Relaxed structures: P63/mmc InSe(0001) on Fm-3m CaO(100)

5 cells of InSe(0001) on 6 of CaO(100), with [1-100] along [011]; the film is strained by +1.0% and −2.8% in the plane and +0.6% along its normal. The learned potential PET-MAD placed the film on the substrate, for up to three pairs of terminations. DFT then relaxed up to 6 Å on each side of the interface, with the rest of the substrate held and the rest of the film rigid, and the same atoms of each slab alone.

The interface (48 Ca, 30 In, 48 O and 30 Se atoms), relaxed in r2SCAN+rVV10:
156
Lattice="-6.7783 0 0 -3.3892 -10.1675 0 0 0 56" pbc="T T F"
Ca -8.472 -8.476 6.866
Ca -5.083 -8.476 6.866
O -6.779 -6.781 6.897
O -3.39 -6.781 6.897
Ca -8.472 -5.087 6.866
Ca -5.083 -5.087 6.866
O -6.779 -3.392 6.897
O -3.39 -3.392 6.897
Ca -5.083 -1.698 6.866
Ca -1.694 -1.698 6.866
O -3.39 -0.003 6.897
O -0.001 -0.003 6.897
O -8.474 -8.473 9.242
O -5.085 -8.473 9.242
Ca -6.778 -6.779 9.232
Ca -3.389 -6.779 9.232
O -5.085 -5.084 9.242
O -1.695 -5.084 9.242
Ca -6.778 -3.39 9.232
Ca -3.389 -3.39 9.232
O -5.085 -1.695 9.242
O -1.695 -1.695 9.242
Ca -6.778 -0.001 9.232
Ca -3.389 -0.001 9.232
Ca -8.473 -8.473 11.624
Ca -5.084 -8.473 11.624
O -6.778 -6.778 11.624
O -3.389 -6.778 11.624
Ca -5.084 -5.084 11.624
Ca -1.695 -5.084 11.624
O -6.778 -3.389 11.624
O -3.389 -3.389 11.624
Ca -5.084 -1.695 11.624
Ca -1.695 -1.695 11.624
O -3.389 0 11.624
O 0 0 11.624
O -8.473 -8.473 14.02
O -5.084 -8.473 14.02
Ca -6.778 -6.778 14.02
Ca -3.389 -6.778 14.02
O -5.084 -5.084 14.02
O -1.695 -5.084 14.02
Ca -6.778 -3.389 14.02
Ca -3.389 -3.389 14.02
O -5.084 -1.695 14.02
O -1.695 -1.695 14.02
Ca -3.389 0 14.02
Ca 0 0 14.02
Ca -8.473 -8.473 16.417
Ca -5.084 -8.473 16.417
O -6.778 -6.778 16.417
O -3.389 -6.778 16.417
Ca -5.084 -5.084 16.417
Ca -1.695 -5.084 16.417
O -6.778 -3.389 16.417
O -3.389 -3.389 16.417
Ca -5.084 -1.695 16.417
Ca -1.695 -1.695 16.417
O -3.389 0 16.417
O 0 0 16.417
O -8.473 -8.473 18.813
O -5.084 -8.473 18.813
Ca -6.778 -6.778 18.813
Ca -3.389 -6.778 18.813
O -5.084 -5.084 18.813
O -1.695 -5.084 18.813
Ca -6.778 -3.389 18.813
Ca -3.389 -3.389 18.813
O -5.084 -1.695 18.813
O -1.695 -1.695 18.813
Ca -3.389 0 18.813
Ca 0 0 18.813
Ca -8.474 -8.473 21.203
Ca -5.084 -8.473 21.203
O -6.779 -6.779 21.215
O -3.39 -6.778 21.209
Ca -5.084 -5.084 21.203
Ca -1.695 -5.083 21.203
O -6.779 -3.389 21.209
O -3.39 -3.389 21.214
Ca -5.084 -1.695 21.203
Ca -1.695 -1.695 21.203
O -3.39 0 21.217
O 0 0 21.206
O -8.475 -8.472 23.54
O -5.082 -8.474 23.538
O -5.084 -5.085 23.54
O -1.695 -5.082 23.54
O -5.086 -1.695 23.54
O -1.693 -1.693 23.538
Ca -6.78 -6.778 23.573
Ca -3.391 -6.778 23.568
Ca -6.78 -3.389 23.569
Ca -3.391 -3.389 23.573
Ca -3.392 0 23.574
Ca -0.001 0 23.565
Se -6.699 -8.182 26.694
Se -3.301 -6.133 26.735
Se -6.691 -4.12 26.729
Se -3.309 -2.07 26.697
Se -6.684 -0.044 26.753
In -8.972 -8.163 28.009
In -5.594 -6.167 28.007
In -2.203 -4.085 28.008
In -5.583 -2.093 28.009
In -2.209 -0.041 28.004
In -9.006 -8.177 30.791
In -5.619 -6.143 30.793
In -2.229 -4.111 30.793
In -5.617 -2.076 30.791
In -2.23 -0.043 30.794
Se -6.712 -8.177 32.076
Se -3.323 -6.144 32.076
Se -6.712 -4.11 32.076
Se -3.323 -2.077 32.076
Se -6.712 -0.043 32.076
Se -9.014 -8.172 35.221
Se -5.624 -6.138 35.221
Se -2.235 -4.105 35.221
Se -5.624 -2.071 35.221
Se -2.235 -0.038 35.221
In -6.721 -8.172 36.506
In -3.332 -6.139 36.506
In -6.721 -4.106 36.506
In -3.332 -2.072 36.506
In -6.721 -0.039 36.506
In -6.722 -8.173 39.297
In -3.333 -6.139 39.297
In -6.722 -4.106 39.297
In -3.333 -2.072 39.297
In -6.722 -0.039 39.297
Se -9.013 -8.173 40.585
Se -5.624 -6.14 40.585
Se -2.235 -4.106 40.585
Se -5.624 -2.073 40.585
Se -2.235 -0.039 40.585
Se -6.71 -8.171 43.732
Se -3.321 -6.137 43.732
Se -6.71 -4.104 43.732
Se -3.321 -2.07 43.732
Se -6.71 -0.037 43.732
In -9.002 -8.171 45.019
In -5.613 -6.137 45.019
In -2.224 -4.104 45.019
In -5.613 -2.07 45.019
In -2.224 -0.036 45.019
In -9 -8.172 47.812
In -5.611 -6.139 47.812
In -2.221 -4.106 47.812
In -5.611 -2.072 47.812
In -2.221 -0.039 47.812
Se -6.706 -8.173 49.099
Se -3.317 -6.14 49.099
Se -6.706 -4.106 49.099
Se -3.317 -2.073 49.099
Se -6.706 -0.039 49.099

The strained slab of P63/mmc InSe(0001) alone (30 In and 30 Se atoms), relaxed in r2SCAN+rVV10:
60
Lattice="-6.7783 0 0 -3.3892 -10.1675 0 0 0 35.84" pbc="T T F"
Se -6.715 -8.173 6.729
Se -3.325 -6.14 6.728
Se -6.713 -4.106 6.728
Se -3.324 -2.073 6.729
Se -6.715 -0.039 6.726
In -9.008 -8.174 8.015
In -5.619 -6.139 8.016
In -2.228 -4.107 8.016
In -5.618 -2.072 8.015
In -2.228 -0.04 8.015
In -9.011 -8.171 10.806
In -5.622 -6.137 10.807
In -2.232 -4.104 10.806
In -5.621 -2.071 10.807
In -2.232 -0.037 10.806
Se -6.716 -8.171 12.091
Se -3.327 -6.137 12.091
Se -6.716 -4.104 12.091
Se -3.327 -2.07 12.091
Se -6.716 -0.037 12.091
Se -9.018 -8.166 15.237
Se -5.629 -6.132 15.237
Se -2.24 -4.098 15.237
Se -5.629 -2.065 15.237
Se -2.24 -0.032 15.237
In -6.725 -8.166 16.521
In -3.336 -6.133 16.521
In -6.725 -4.099 16.521
In -3.336 -2.066 16.521
In -6.725 -0.032 16.521
In -6.727 -8.166 19.312
In -3.338 -6.133 19.312
In -6.727 -4.099 19.312
In -3.337 -2.066 19.312
In -6.727 -0.032 19.312
Se -9.018 -8.167 20.6
Se -5.628 -6.134 20.6
Se -2.239 -4.1 20.6
Se -5.628 -2.067 20.6
Se -2.239 -0.033 20.6
Se -6.714 -8.164 23.748
Se -3.325 -6.131 23.748
Se -6.714 -4.097 23.748
Se -3.325 -2.064 23.748
Se -6.714 -0.03 23.748
In -9.006 -8.164 25.034
In -5.617 -6.131 25.034
In -2.228 -4.097 25.034
In -5.617 -2.064 25.034
In -2.228 -0.03 25.034
In -9.004 -8.166 27.827
In -5.615 -6.133 27.827
In -2.226 -4.099 27.827
In -5.615 -2.066 27.827
In -2.226 -0.032 27.827
Se -6.71 -8.167 29.114
Se -3.321 -6.134 29.114
Se -6.71 -4.1 29.114
Se -3.321 -2.067 29.114
Se -6.71 -0.033 29.114
